Relaxed point defects in Ta2Cs2W9S22 (Amm2)

Each is one defect in a periodic cell, named by the atoms that it adds and removes. Nearby atoms may have rearranged, and its site needn't be the most stable one. Unless it was free, the lattice is the bulk crystal's, which may come from another functional.

One interstitial S atom (Cs4S45Ta4W18, charge -4), relaxed in r2SCAN:
71
Lattice="9.1559 0 -5.5694 -9.1559 0 -5.5694 0 17.6723 -2.7847" pbc="T T T"
S -1.547 14.51 -12.063
S 1.557 14.529 -12.07
W -0.011 3.186 -11.197
W 0 6.452 -11.134
W 0.006 9.634 -11.136
Ta 0.009 12.866 -11.129
W -0.002 16.101 -11.11
S 1.523 0.03 -9.291
S -1.528 0.054 -9.275
S -1.515 3.16 -9.296
S 1.537 3.167 -9.303
S -1.562 6.469 -9.291
S 1.574 6.469 -9.296
S -1.536 9.653 -9.285
S 1.554 9.654 -9.284
S -1.571 12.863 -9.255
S 1.59 12.859 -9.251
S 1.553 16.104 -9.251
S -1.514 16.112 -9.23
Ta 0.012 4.84 -8.358
W 0.009 8.055 -8.354
W 0.008 11.254 -8.361
W 0.011 14.436 -8.338
W 0.016 1.603 -8.17
Cs -4.579 3.364 -7.601
S -1.49 17.663 -6.567
S -7.602 1.588 -6.516
S 7.574 1.609 -6.526
S -1.692 1.697 -6.487
S 1.75 1.675 -6.492
S -7.596 4.833 -6.459
S -1.526 4.834 -6.458
S 1.574 4.839 -6.473
S 7.594 4.837 -6.474
S -7.604 8.039 -6.5
S -1.54 8.038 -6.505
S 1.564 8.047 -6.506
S 7.614 8.043 -6.501
S -7.59 11.219 -6.51
S -1.557 11.206 -6.515
S 1.568 11.216 -6.506
S 7.602 11.224 -6.501
S -1.55 14.485 -6.505
S 1.558 14.468 -6.495
S -4.815 0.494 -6.099
W 0.014 0.203 -5.711
Cs -4.571 12.878 -5.692
W 0.031 3.151 -5.625
W 0.018 6.469 -5.562
W 0.008 9.629 -5.572
Ta 0.001 12.845 -5.556
Cs 4.586 16.025 -5.621
W 0.006 16.044 -5.546
S 1.519 -0.001 -3.772
S -1.53 3.202 -3.747
S 1.555 3.189 -3.73
S -1.555 6.475 -3.726
S 1.582 6.478 -3.721
S -1.54 9.652 -3.716
S 1.551 9.655 -3.716
S -1.562 12.863 -3.662
S 1.56 12.871 -3.668
S -1.564 16.085 -3.719
S 1.553 16.094 -3.701
Cs -4.542 1.48 -3.043
W -0.002 1.597 -2.77
Ta 0.01 4.85 -2.787
W 0.007 8.058 -2.784
W 0.003 11.246 -2.78
W -0.007 14.497 -2.782
W -0.008 0.034 -0.052

One interstitial S atom (Cs4S45Ta4W18, charge +1, atomic moments summing to 0.7 μB), loosely relaxed in r2SCAN:
71
Lattice="9.1559 0 -5.5694 -9.1559 0 -5.5694 0 17.6723 -2.7847" pbc="T T T"
S 1.555 14.219 -12.093
S -1.538 14.528 -12.089
S 2.231 16.676 -12.146
W 0.028 3.234 -11.15
W -0.111 6.451 -11.146
W -0.141 9.599 -11.127
Ta -0.102 12.786 -11.118
W 0.16 15.953 -11.125
S 2.237 0.996 -9.355
S -1.207 -0.001 -9.284
S -1.538 3.142 -9.302
S 1.556 3.451 -9.308
S -1.682 6.476 -9.3
S 1.433 6.532 -9.293
S 1.415 9.634 -9.286
S -1.69 9.656 -9.275
S -1.458 16.105 -9.323
S 1.479 12.789 -9.234
S -1.641 12.89 -9.211
S 1.62 15.992 -9.217
Cs -4.619 4.813 -8.363
W -8.877 17.668 -8.358
W 0.161 1.718 -8.34
Ta -0.101 4.884 -8.332
Cs 4.54 5.006 -8.299
W -0.14 8.073 -8.34
W -0.112 11.223 -8.35
W -0.011 14.46 -8.342
S -7.505 1.698 -6.581
S 7.758 1.511 -6.457
S -1.457 1.566 -6.538
S 7.546 4.771 -6.455
S -7.648 4.899 -6.478
S -7.732 8.039 -6.497
S -1.679 8.029 -6.485
S 1.424 8.042 -6.505
S 7.471 8.011 -6.504
S -7.722 11.137 -6.506
S -1.653 11.22 -6.497
S 1.457 11.169 -6.514
S 7.474 11.193 -6.52
S 1.549 14.434 -6.514
S -1.571 14.543 -6.496
S 1.62 1.679 -6.431
S -1.638 4.786 -6.425
S 1.481 4.883 -6.449
W 0.102 -0.001 -5.58
W -0.011 3.212 -5.557
W -0.107 6.453 -5.566
W -0.12 9.613 -5.556
Ta -0.06 12.841 -5.57
Cs 4.536 12.852 -5.58
W 0.06 16.076 -5.584
Cs -4.614 12.673 -5.515
S 1.651 15.968 -3.799
S -1.47 -0.001 -3.741
S 1.628 -0.001 -3.715
S -1.571 3.126 -3.711
S 1.548 3.236 -3.729
S -1.652 6.45 -3.717
S 1.458 6.5 -3.727
S -1.673 9.643 -3.713
S 1.433 9.624 -3.715
S 1.51 12.768 -3.693
S -1.608 12.892 -3.67
S -1.398 16.156 -3.673
W 0.06 1.592 -2.799
Ta -0.062 4.828 -2.786
W -0.121 8.054 -2.773
W -0.105 11.212 -2.793
W 0.028 14.433 -2.796

One interstitial S atom (Cs4S45Ta4W18, charge -1, atomic moments summing to 0.6 μB), relaxed in r2SCAN:
71
Lattice="9.1559 0 -5.5694 -9.1559 0 -5.5694 0 17.6723 -2.7847" pbc="T T T"
S -1.56 14.477 -12.119
S 1.542 14.463 -12.129
S -1.554 17.663 -12.101
S 1.547 17.664 -12.114
W -0.013 3.2 -11.185
W -0.005 6.435 -11.174
W 0 9.616 -11.173
Ta -0.005 12.824 -11.176
W 0.004 16.071 -11.184
Cs -4.574 14.776 -10.221
S -1.564 3.177 -9.335
S 1.539 3.191 -9.347
S -1.569 6.462 -9.332
S 1.561 6.458 -9.333
S -1.543 9.634 -9.32
S 1.549 9.63 -9.324
S -1.554 12.84 -9.283
S 1.57 12.835 -9.296
S -1.51 16.067 -9.316
S 1.552 16.061 -9.322
W 0.003 1.584 -8.4
Ta -0.006 4.83 -8.393
W 0.002 8.04 -8.387
W 0.008 11.222 -8.39
W 0.019 14.453 -8.399
W 0.018 17.665 -8.388
Cs 4.582 2.299 -8.179
Cs -4.574 3.061 -7.385
S -1.534 14.463 -6.56
S -7.634 1.589 -6.534
S -1.513 1.588 -6.534
S 1.552 1.592 -6.539
S 7.613 1.592 -6.539
S -7.6 4.819 -6.496
S -1.549 4.819 -6.496
S 1.572 4.819 -6.514
S 7.592 4.819 -6.514
S -7.609 8.023 -6.534
S -1.539 8.023 -6.534
S 1.554 8.025 -6.54
S 7.609 8.025 -6.54
S -7.593 11.197 -6.547
S -1.555 11.197 -6.547
S 1.575 11.194 -6.549
S 7.588 11.194 -6.549
S 1.568 14.476 -6.549
S -1.538 17.664 -6.546
S 1.562 17.663 -6.531
W 0.021 3.2 -5.616
W 0.013 6.435 -5.605
W 0.007 9.616 -5.603
Ta 0.012 12.824 -5.606
W 0.004 16.071 -5.615
Cs -4.574 15.529 -5.481
S -4.57 0.105 -5.368
S -1.53 3.191 -3.778
S 1.571 3.177 -3.765
S -1.554 6.458 -3.764
S 1.577 6.462 -3.763
S -1.542 9.63 -3.754
S 1.55 9.634 -3.75
S -1.543 16.061 -3.753
S -1.562 12.835 -3.727
S 1.562 12.839 -3.713
S 1.518 16.067 -3.747
W 0.005 1.584 -2.831
Ta 0.013 4.83 -2.824
W 0.005 8.04 -2.818
W -0.001 11.222 -2.82
W -0.01 14.453 -2.829
W -0.009 17.664 -2.818

One interstitial S atom (Cs4S45Ta4W18, charge -3, atomic moments summing to 0.8 μB), relaxed in r2SCAN:
71
Lattice="9.1559 0 -5.5694 -9.1559 0 -5.5694 0 17.6723 -2.7847" pbc="T T T"
S -1.557 14.485 -12.098
S 1.529 14.473 -12.107
S -1.559 17.665 -12.094
S 1.535 17.665 -12.108
W -0.018 3.196 -11.173
W -0.002 6.431 -11.156
W 0 9.62 -11.158
Ta -0.008 12.828 -11.156
W -0.002 16.072 -11.129
Cs -4.574 15.158 -10.458
S -1.561 3.174 -9.314
S 1.53 3.187 -9.323
S -1.57 6.462 -9.317
S 1.562 6.456 -9.314
S -1.542 9.639 -9.304
S 1.547 9.634 -9.306
S 1.572 12.836 -9.283
S -1.558 12.85 -9.266
S -1.527 16.062 -9.283
S 1.585 16.053 -9.31
Cs 4.582 2.008 -8.485
W -0.001 1.589 -8.35
Ta -0.009 4.83 -8.372
W 0 8.04 -8.373
W 0.007 11.229 -8.372
W 0.026 14.462 -8.39
W 0.024 17.663 -8.411
Cs -4.575 2.739 -7.524
S -7.622 1.595 -6.502
S -1.526 1.595 -6.503
S 1.582 1.604 -6.526
S 7.583 1.604 -6.526
S -7.593 4.811 -6.478
S -1.556 4.811 -6.479
S 1.572 4.822 -6.498
S 7.592 4.822 -6.498
S -7.608 8.024 -6.517
S -1.54 8.024 -6.517
S 1.551 8.025 -6.523
S 7.613 8.025 -6.523
S -7.592 11.203 -6.529
S -1.556 11.203 -6.529
S 1.577 11.198 -6.533
S 7.587 11.198 -6.533
S -1.521 14.473 -6.538
S 1.566 14.484 -6.529
S -1.526 17.665 -6.541
S 1.567 17.665 -6.526
Cs -4.574 15.684 -5.766
S -4.572 0.052 -5.592
W 0.026 3.196 -5.604
W 0.009 6.431 -5.587
W 0.007 9.62 -5.589
Ta 0.016 12.828 -5.586
W 0.01 16.071 -5.562
S -1.522 3.187 -3.754
S 1.569 3.174 -3.744
S -1.554 6.456 -3.745
S 1.578 6.462 -3.747
S -1.539 9.634 -3.737
S 1.55 9.639 -3.734
S -1.564 12.836 -3.714
S 1.566 12.85 -3.696
S -1.575 16.054 -3.74
S 1.535 16.063 -3.714
W 0.009 1.589 -2.782
Ta 0.017 4.83 -2.803
W 0.007 8.04 -2.803
W 0.001 11.229 -2.803
W -0.018 14.462 -2.821
W -0.016 17.664 -2.84

Cs in place of one Ta atom (Cs5S44Ta3W18, charge +2), loosely relaxed in r2SCAN:
70
Lattice="9.1559 0 -5.5694 -9.1559 0 -5.5694 0 17.6723 -2.7847" pbc="T T T"
S -1.349 14.625 -12.151
W 0.056 9.429 -11.256
W 0.071 16.277 -11.259
W -0.154 3.209 -11.193
W -0.127 6.371 -11.176
Cs 1.138 12.855 -11.163
S 1.514 0.265 -9.374
S 1.416 3.239 -9.354
S -1.614 0.059 -9.326
S -1.705 3.194 -9.334
S 1.453 6.434 -9.344
S -1.675 6.521 -9.323
S 1.572 9.656 -9.334
S -1.445 9.776 -9.348
S -1.427 15.948 -9.348
S 1.585 16.066 -9.334
S -1.284 12.862 -9.1
Cs 4.457 4.75 -8.457
Cs -4.692 4.792 -8.46
S 1.919 12.852 -8.467
W -0.113 1.658 -8.382
Ta -0.147 4.84 -8.401
W -0.047 8.059 -8.41
W 0.127 11.242 -8.14
W 0.139 14.472 -8.142
S -7.305 10.501 -6.883
S -7.289 15.209 -6.889
S 7.468 1.623 -6.573
S -7.72 1.698 -6.581
S -7.661 7.77 -6.596
S 1.47 7.945 -6.564
S -1.634 8.029 -6.593
S 7.531 7.975 -6.551
S 7.802 11.092 -6.578
S -1.627 17.658 -6.598
S -1.65 1.548 -6.53
S 1.458 1.64 -6.549
S -7.741 4.77 -6.519
S -1.704 4.802 -6.509
S 1.422 4.795 -6.519
S 7.436 4.803 -6.505
S -1.534 11.24 -6.432
S -1.522 14.47 -6.438
S 1.611 11.098 -6.284
S 1.62 14.602 -6.281
W -0.032 0 -5.628
W 9.077 0.121 -5.634
W -0.133 3.182 -5.631
W -0.129 6.403 -5.634
W -0.049 9.539 -5.581
W -0.038 16.164 -5.582
Ta 0.068 12.852 -5.461
Cs 4.752 12.855 -5.517
Cs -4.417 12.952 -5.299
S 1.487 0.075 -3.777
S -1.703 3.144 -3.797
S 1.422 3.178 -3.791
S -1.7 6.423 -3.797
S 1.435 6.354 -3.806
S 1.538 9.399 -3.841
S -1.613 9.569 -3.763
S -1.599 16.15 -3.761
S 1.544 16.319 -3.839
S -1.419 12.859 -3.52
S 1.593 12.854 -3.479
W 0.072 10.996 -2.86
W 0.081 14.717 -2.857
W -0.122 1.602 -2.847
Ta -0.156 4.779 -2.841
W -0.089 7.933 -2.85

Cs in place of one Ta atom (Cs5S44Ta3W18, charge -2), relaxed in r2SCAN:
70
Lattice="9.1559 0 -5.5694 -9.1559 0 -5.5694 0 17.6723 -2.7847" pbc="T T T"
S -1.64 14.939 -12.275
S 1.618 14.915 -12.261
W 0.005 3.215 -11.205
W 0.004 6.341 -11.215
W -0.003 9.384 -11.233
W -0.004 16.313 -11.222
Cs -0.05 12.843 -11.115
S -1.566 3.241 -9.359
S 1.575 3.24 -9.358
S -1.557 6.466 -9.351
S 1.565 6.469 -9.35
S -1.57 0.197 -9.345
S 1.573 0.188 -9.343
S -1.505 9.682 -9.31
S 1.5 9.687 -9.312
S -1.508 16.049 -9.304
S 1.502 16.045 -9.306
S 1.638 12.863 -8.765
S -1.661 12.863 -8.737
W 0.004 1.694 -8.407
Cs -4.56 4.848 -8.428
Ta 0.005 4.843 -8.409
Cs 4.567 4.851 -8.427
W 0.002 8.052 -8.398
W -0.004 11.219 -8.128
W -0.005 14.507 -8.126
S -7.536 10.783 -6.704
S 7.515 10.758 -6.718
S -1.549 1.609 -6.552
S 1.555 1.606 -6.551
S -7.588 1.661 -6.578
S 7.596 1.664 -6.579
S -7.578 7.839 -6.576
S 7.581 7.831 -6.579
S -1.555 7.971 -6.568
S 1.561 7.973 -6.569
S -7.574 4.77 -6.534
S -1.563 4.793 -6.523
S 1.572 4.793 -6.522
S 7.583 4.769 -6.535
S -1.56 11.145 -6.328
S 1.56 11.149 -6.334
S -1.562 14.559 -6.325
S 1.56 14.555 -6.332
Cs -4.709 12.866 -5.699
Cs 4.696 12.869 -5.682
W 0.001 0.008 -5.613
W 0.004 3.187 -5.636
W 0.004 6.389 -5.644
W 0.003 9.506 -5.553
W 0.002 16.189 -5.545
Ta -0.001 12.853 -5.433
S -1.558 0.043 -3.776
S 1.563 0.041 -3.778
S -1.565 3.164 -3.802
S 1.574 3.163 -3.803
S -1.566 6.374 -3.811
S 1.576 6.376 -3.811
S -1.571 9.457 -3.787
S 1.574 9.464 -3.782
S 1.572 16.244 -3.772
S -1.571 16.25 -3.777
S -1.519 12.855 -3.53
S 1.511 12.856 -3.527
Ta 0.005 4.771 -2.852
W -0.004 10.992 -2.855
W 0.004 1.613 -2.849
W 0.003 7.907 -2.843
W -0.004 14.714 -2.843
W 0.002 0.133 -0.052

Cs in place of one Ta atom (Cs5S44Ta3W18, charge -4), relaxed in r2SCAN:
70
Lattice="9.1559 0 -5.5694 -9.1559 0 -5.5694 0 17.6723 -2.7847" pbc="T T T"
S -1.705 14.915 -12.238
S 1.658 14.868 -12.213
W 0.011 3.212 -11.194
W 0.008 6.363 -11.217
W -0.007 9.389 -11.215
W -0.007 16.297 -11.2
Cs -0.071 12.84 -11.081
S -1.575 0.167 -9.332
S 1.582 0.152 -9.327
S -1.559 3.234 -9.349
S 1.58 3.231 -9.347
S -1.554 6.472 -9.342
S 1.568 6.478 -9.34
S -1.498 9.697 -9.287
S 1.487 9.706 -9.291
S -1.501 16.037 -9.281
S 1.49 16.028 -9.284
S 1.684 12.863 -8.77
S -1.737 12.863 -8.719
W 0.008 1.673 -8.404
Ta 0.01 4.843 -8.401
Cs -4.556 4.878 -8.413
Cs 4.572 4.885 -8.412
W 0.002 8.062 -8.377
W 0.002 17.67 -8.376
W -0.01 11.239 -8.117
W -0.01 14.491 -8.113
S -7.495 10.825 -6.658
S 7.448 10.778 -6.683
S -7.584 1.647 -6.56
S 7.603 1.652 -6.561
S -7.563 7.872 -6.563
S 7.57 7.856 -6.567
S -1.544 1.601 -6.542
S 1.557 1.595 -6.541
S -7.57 4.779 -6.522
S -1.557 4.796 -6.513
S 1.575 4.796 -6.512
S 7.591 4.776 -6.524
S -1.551 7.986 -6.544
S 1.562 7.991 -6.547
S -1.573 11.157 -6.321
S 1.569 11.165 -6.331
S -1.576 14.546 -6.319
S 1.572 14.537 -6.329
Cs -4.722 12.86 -5.663
Cs 4.705 12.861 -5.661
W 0.009 3.184 -5.625
W 0.009 6.397 -5.631
W 0.004 9.532 -5.525
W 0.004 16.159 -5.515
Ta -0.004 12.853 -5.422
S 1.562 0.022 -3.751
S -1.559 3.161 -3.789
S 1.579 3.159 -3.79
S -1.559 6.385 -3.796
S 1.579 6.39 -3.795
S -1.551 0.027 -3.748
S -1.572 9.487 -3.747
S 1.575 9.5 -3.74
S -1.571 16.219 -3.736
S 1.575 16.205 -3.729
S -1.523 12.854 -3.529
S 1.508 12.854 -3.525
W 0.009 1.605 -2.831
Ta 0.011 4.775 -2.84
W 0.006 7.928 -2.818
W -0.008 11.029 -2.826
W -0.008 14.673 -2.814
W 0.006 0.111 -0.028

Cs in place of one Ta atom (Cs5S44Ta3W18, charge +1, atomic moments summing to 0.9 μB), loosely relaxed in r2SCAN:
70
Lattice="9.1559 0 -5.5694 -9.1559 0 -5.5694 0 17.6723 -2.7847" pbc="T T T"
S -1.319 14.623 -12.149
W -0.179 3.208 -11.194
W -0.147 6.356 -11.184
W 0.093 9.422 -11.246
Cs 1.147 12.847 -11.206
W 0.107 16.283 -11.24
S 1.505 0.295 -9.37
S 1.394 3.251 -9.357
S -1.431 9.771 -9.352
S -1.608 0.042 -9.315
S -1.733 3.197 -9.335
S 1.433 6.421 -9.347
S -1.69 6.528 -9.325
S 1.585 9.622 -9.315
S -1.417 15.96 -9.347
S 1.6 16.106 -9.31
S -1.25 12.864 -9.134
S 1.92 12.856 -8.514
W -0.131 1.673 -8.385
Cs -4.706 4.81 -8.437
Ta -0.173 4.841 -8.4
Cs 4.438 4.759 -8.439
W -0.05 8.057 -8.404
W 0.141 11.241 -8.161
W 0.153 14.482 -8.162
S -7.27 10.463 -6.873
S -7.26 15.234 -6.865
S 7.452 1.611 -6.569
S -7.736 1.704 -6.579
S 1.441 1.655 -6.551
S -7.669 7.734 -6.595
S 1.467 7.934 -6.557
S -1.639 8.041 -6.589
S 7.827 11.084 -6.585
S -1.63 17.648 -6.591
S -1.664 1.545 -6.529
S -7.764 4.76 -6.526
S -1.728 4.805 -6.505
S 1.399 4.794 -6.521
S 7.409 4.799 -6.51
S 7.536 7.99 -6.545
S -1.515 11.246 -6.437
S -1.503 14.467 -6.441
S 1.621 11.097 -6.296
S 1.63 14.606 -6.292
W -0.033 0.004 -5.62
W 9.074 0.121 -5.63
W -0.155 3.185 -5.629
W -0.146 6.402 -5.634
W -0.043 9.536 -5.579
W -0.03 16.166 -5.575
Ta 0.087 12.853 -5.463
Cs 4.772 12.858 -5.533
Cs -4.41 12.947 -5.308
S 1.485 0.087 -3.766
S -1.726 3.139 -3.795
S 1.402 3.181 -3.792
S 1.419 6.343 -3.809
S -1.717 6.43 -3.796
S 1.543 9.387 -3.84
S -1.599 9.575 -3.763
S -1.587 16.141 -3.757
S 1.552 16.325 -3.832
S -1.397 12.858 -3.518
S 1.612 12.852 -3.478
W 0.091 10.988 -2.853
W -0.137 1.603 -2.844
Ta -0.181 4.777 -2.842
W -0.092 7.926 -2.85
W 0.098 14.721 -2.846

Cs in place of one Ta atom (Cs5S44Ta3W18, charge -1, atomic moments summing to 0.9 μB), loosely relaxed in r2SCAN:
70
Lattice="9.1559 0 -5.5694 -9.1559 0 -5.5694 0 17.6723 -2.7847" pbc="T T T"
S -1.671 14.978 -12.263
S 1.632 14.927 -12.239
W -0.007 9.393 -11.25
W 0.01 3.213 -11.197
W 0.008 6.335 -11.2
Cs -0.095 12.82 -11.203
W -0.007 16.307 -11.215
S -1.559 3.243 -9.35
S -1.559 0.206 -9.337
S 1.566 0.188 -9.332
S 1.578 3.24 -9.349
S -1.556 6.47 -9.344
S 1.571 6.475 -9.342
S -1.506 9.697 -9.321
S 1.496 9.705 -9.324
S 1.502 16.05 -9.3
S -1.513 16.059 -9.297
S -1.655 12.876 -8.775
S 1.612 12.875 -8.826
W 0.008 1.698 -8.39
Cs -4.56 4.818 -8.426
Ta 0.009 4.847 -8.402
Cs 4.574 4.824 -8.425
W 0.002 8.058 -8.406
W -0.008 11.256 -8.145
W -0.009 14.499 -8.141
S -7.505 10.749 -6.718
S 7.465 10.697 -6.743
S -7.583 1.659 -6.57
S 7.6 1.663 -6.57
S -7.588 7.836 -6.577
S 7.596 7.817 -6.582
S -1.55 7.981 -6.573
S 1.56 7.985 -6.575
S -1.546 1.613 -6.539
S 1.559 1.607 -6.537
S -7.571 4.769 -6.527
S -1.558 4.798 -6.517
S 1.575 4.798 -6.516
S 7.59 4.766 -6.528
S 1.569 11.173 -6.351
S -1.57 11.164 -6.34
S -1.567 14.545 -6.327
S 1.564 14.537 -6.339
Cs -4.708 12.877 -5.695
Cs 4.689 12.877 -5.675
W 0.002 0.011 -5.603
W 0.008 3.189 -5.628
W 0.008 6.395 -5.64
W 0.004 9.525 -5.569
W 0.004 16.173 -5.539
Ta -0.003 12.853 -5.432
S -1.553 0.036 -3.763
S 1.563 0.031 -3.766
S -1.559 3.161 -3.794
S 1.577 3.159 -3.794
S -1.564 6.371 -3.812
S 1.581 6.376 -3.811
S -1.572 9.454 -3.804
S 1.577 9.467 -3.796
S -1.574 16.246 -3.771
S 1.578 16.235 -3.764
S -1.517 12.852 -3.499
S 1.505 12.852 -3.498
W 0.006 7.903 -2.856
W -0.006 10.974 -2.854
W 0.008 1.609 -2.837
Ta 0.01 4.77 -2.848
W -0.005 14.722 -2.828
W 0.006 0.132 -0.05

Cs in place of one Ta atom (Cs5S44Ta3W18, charge -3, atomic moments summing to 0.8 μB), loosely relaxed in r2SCAN:
70
Lattice="9.1559 0 -5.5694 -9.1559 0 -5.5694 0 17.6723 -2.7847" pbc="T T T"
S -1.69 14.942 -12.253
S 1.636 14.889 -12.224
W 0.013 3.213 -11.189
W 0.01 6.352 -11.208
W -0.009 9.383 -11.209
W -0.009 16.307 -11.195
Cs -0.09 12.841 -11.102
S -1.573 0.185 -9.328
S 1.58 0.166 -9.323
S -1.557 3.238 -9.344
S 1.583 3.235 -9.342
S -1.552 6.468 -9.337
S 1.569 6.476 -9.336
S -1.505 9.686 -9.287
S 1.492 9.697 -9.291
S -1.508 16.047 -9.281
S 1.495 16.036 -9.285
S 1.656 12.863 -8.78
S -1.711 12.863 -8.723
W 0.01 1.683 -8.396
Ta 0.012 4.843 -8.395
Cs -4.554 4.87 -8.416
Cs 4.573 4.878 -8.414
W 0.003 8.057 -8.377
W -0.011 11.228 -8.118
W -0.011 14.501 -8.115
S -7.517 10.806 -6.667
S 7.463 10.752 -6.697
S -7.582 1.653 -6.558
S 7.604 1.659 -6.56
S 7.575 7.84 -6.564
S -7.567 7.86 -6.559
S -1.543 1.606 -6.537
S 1.559 1.599 -6.535
S -7.567 4.775 -6.518
S -1.555 4.795 -6.508
S 1.578 4.795 -6.507
S 7.592 4.771 -6.52
S -1.551 7.978 -6.546
S 1.564 7.985 -6.548
S -1.568 11.154 -6.317
S 1.562 11.164 -6.328
S -1.569 14.549 -6.313
S 1.564 14.538 -6.326
Cs -4.728 12.859 -5.679
Cs 4.711 12.861 -5.671
W 0.003 0.003 -5.591
W 0.011 3.186 -5.621
W 0.011 6.394 -5.627
W 0.004 9.523 -5.533
W 0.004 16.17 -5.523
Ta -0.006 12.852 -5.417
S -1.552 0.036 -3.751
S 1.565 0.028 -3.754
S -1.556 3.162 -3.785
S 1.581 3.16 -3.786
S -1.558 6.378 -3.794
S 1.581 6.385 -3.793
S -1.57 9.468 -3.762
S 1.573 9.484 -3.752
S -1.569 16.238 -3.751
S 1.573 16.222 -3.741
S -1.522 12.854 -3.508
S 1.502 12.854 -3.504
W 0.011 1.608 -2.829
Ta 0.014 4.772 -2.836
W 0.007 7.918 -2.82
W -0.011 11.002 -2.819
W -0.011 14.702 -2.809
W 0.007 0.122 -0.029

Cs in place of one W atom (Cs5S44Ta4W17, charge +1), relaxed in r2SCAN:
70
Lattice="9.1559 0 -5.5694 -9.1559 0 -5.5694 0 17.6723 -2.7847" pbc="T T T"
S -1.483 14.541 -12.089
S 1.591 14.544 -12.1
S 1.623 17.666 -11.96
W 0.062 3.198 -11.192
W 0.07 6.468 -11.156
W 0.07 9.621 -11.151
Ta 0.062 12.866 -11.162
W 0.062 16.131 -11.067
S -1.475 3.127 -9.305
S 1.601 3.121 -9.311
S -1.481 6.463 -9.31
S 1.624 6.46 -9.311
S -1.478 9.635 -9.305
S 1.622 9.636 -9.307
S -1.489 12.848 -9.263
S 1.628 12.849 -9.272
S -1.504 0 -9.153
S -1.48 16.071 -9.217
S 1.617 16.063 -9.227
Ta 0.07 4.799 -8.377
Cs 4.653 4.888 -8.436
W 0.073 8.048 -8.366
W 0.072 11.222 -8.383
W 0.071 14.455 -8.354
W 0.064 1.534 -8.284
Cs -4.512 5.03 -8.29
W 0.07 17.666 -8.292
S 7.647 1.697 -6.553
S -7.55 1.67 -6.524
S -7.54 4.848 -6.463
S -1.481 4.81 -6.478
S 1.635 4.812 -6.486
S 7.673 4.857 -6.474
S -7.531 8.042 -6.521
S -1.477 8.017 -6.523
S 1.625 8.022 -6.524
S 7.673 8.042 -6.523
S -7.537 11.211 -6.526
S -1.484 11.181 -6.537
S 1.625 11.185 -6.535
S 7.667 11.204 -6.525
S -1.491 14.458 -6.533
S 1.63 14.464 -6.522
S -1.474 1.595 -6.431
S 1.62 1.595 -6.443
S -1.466 17.67 -6.424
S 1.595 17.665 -6.41
Cs -4.511 12.779 -5.673
W 0.079 3.207 -5.568
W 0.077 6.435 -5.599
W 0.071 9.601 -5.583
Ta 0.067 12.819 -5.586
Cs 4.72 0.011 -5.499
Cs 4.637 12.702 -5.545
W 0.06 16.01 -5.536
S -1.48 6.473 -3.752
S -1.525 15.962 -3.769
S -1.482 3.204 -3.747
S 1.641 3.197 -3.735
S 1.629 6.477 -3.75
S -1.485 9.625 -3.741
S 1.624 9.633 -3.739
S -1.492 12.805 -3.692
S 1.609 12.823 -3.681
S 1.588 16.004 -3.74
Ta 0.076 4.842 -2.8
W 0.072 8.057 -2.797
W 0.064 11.201 -2.802
W 0.046 14.466 -2.839
W 0.066 1.652 -2.75

Cs in place of one W atom (Cs5S44Ta4W17, charge +3), relaxed in r2SCAN:
70
Lattice="9.1559 0 -5.5694 -9.1559 0 -5.5694 0 17.6723 -2.7847" pbc="T T T"
S -1.568 14.65 -12.131
S 1.57 14.65 -12.131
W 0 3.115 -11.165
W 0.002 6.213 -11.24
Ta 0.002 13.038 -11.239
W 0 16.157 -11.157
Cs -0.032 9.619 -11.105
S -1.558 0.039 -9.319
S 1.558 0.039 -9.318
S -1.558 3.171 -9.314
S 1.559 3.171 -9.313
S -1.503 6.571 -9.335
S 1.504 6.57 -9.333
S -1.555 16.068 -9.319
S 1.555 16.068 -9.318
S -1.507 12.752 -9.247
S 1.506 12.754 -9.244
S -1.642 9.639 -8.728
S 1.633 9.641 -8.746
W 0 1.595 -8.389
Cs -4.55 4.77 -8.444
Ta 0.001 4.814 -8.386
Cs 4.553 4.772 -8.446
W -0.001 14.477 -8.407
W -0.001 17.658 -8.401
W -0.001 8.058 -8.051
W -0.001 11.23 -8.062
S 7.494 7.546 -6.743
S -7.498 7.564 -6.734
S -7.469 11.635 -6.728
S 7.463 11.652 -6.739
S -1.552 1.568 -6.551
S 1.551 1.566 -6.551
S -1.552 14.534 -6.577
S 1.553 14.536 -6.578
S -1.554 17.657 -6.556
S 1.553 17.656 -6.556
S -7.6 1.559 -6.543
S 7.601 1.559 -6.544
S -7.58 4.635 -6.502
S 7.584 4.633 -6.507
S -1.555 4.775 -6.52
S 1.558 4.773 -6.52
S -1.584 8.016 -6.282
S 1.587 8.019 -6.289
S -1.586 11.224 -6.275
S 1.588 11.222 -6.281
W 0.001 3.141 -5.632
W 0.003 6.381 -5.578
Ta 0.002 12.925 -5.57
Cs -4.581 13.115 -5.55
W 0 16.108 -5.613
Cs 4.58 13.119 -5.548
W 0.002 9.62 -5.379
S -1.555 3.09 -3.795
S 1.557 3.088 -3.796
S -1.571 6.295 -3.8
S 1.579 6.297 -3.804
S -1.562 16.135 -3.775
S 1.561 16.136 -3.776
S -1.572 13.018 -3.737
S 1.576 13.019 -3.739
S -1.503 9.634 -3.505
S 1.511 9.635 -3.509
W 0 1.536 -2.831
Ta 0.004 4.686 -2.836
W 0.005 7.806 -2.843
W 0.004 11.465 -2.829
W 0.001 14.599 -2.838
W 0 0.012 -0.038
